Relaxed crystal structures

GeTe (Fm-3m), relaxed in r2SCAN+D4:
{"group": "Fm-3m", "cell": {"a": 5.949}, "sites": [["Ge", "4a", 0, 0, 0], ["Te", "4b", 0.5, 0.5, 0.5]]}

GeTe (Pm-3m), relaxed in r2SCAN+D4:
{"group": "Pm-3m", "cell": {"a": 3.667}, "sites": [["Ge", "1a", 0, 0, 0], ["Te", "1b", 0.5, 0.5, 0.5]]}

GeTe (P63/mmc), relaxed in r2SCAN+D4:
{"group": "P6_3/mmc", "cell": {"a": 4.135, "c": 7.265}, "sites": [["Ge", "2a", 0, 0, 0], ["Te", "2c", "1/3", "2/3", 0.25]]}

GeTe (P63/mmc), relaxed in r2SCAN+D4:
{"group": "P6_3/mmc", "cell": {"a": 4.172, "c": 14.118}, "sites": [["Ge", "4f", "1/3", "2/3", 0.1224], ["Te", "2a", 0, 0, 0], ["Te", "2d", "1/3", "2/3", 0.75]]}

GeTe (P213), relaxed in r2SCAN+D4:
{"group": "P2_13", "cell": {"a": 6.093}, "sites": [["Ge", "4a", 0.0357, 0.0357, 0.0357], ["Te", "4a", 0.5064, 0.5064, 0.5064]]}

GeTe (P-43m), relaxed in r2SCAN+D4:
{"group": "P-43m", "cell": {"a": 5.943}, "sites": [["Ge", "4e", 0.2455, 0.2455, 0.2455], ["Te", "4e", 0.7502, 0.7502, 0.7502]]}

GeTe (P63/mmc), relaxed in r2SCAN+D4:
{"group": "P6_3/mmc", "cell": {"a": 4.025, "c": 7.554}, "sites": [["Te", "2a", 0, 0, 0], ["Ge", "2c", "1/3", "2/3", 0.25]]}

GeTe (R3m), relaxed in LDA:
{"group": "R3m", "cell": {"a": 4.131, "c": 10.38}, "sites": [["Ge", "3a", 0, 0, 0], ["Te", "3a", 0, 0, 0.4766]]}
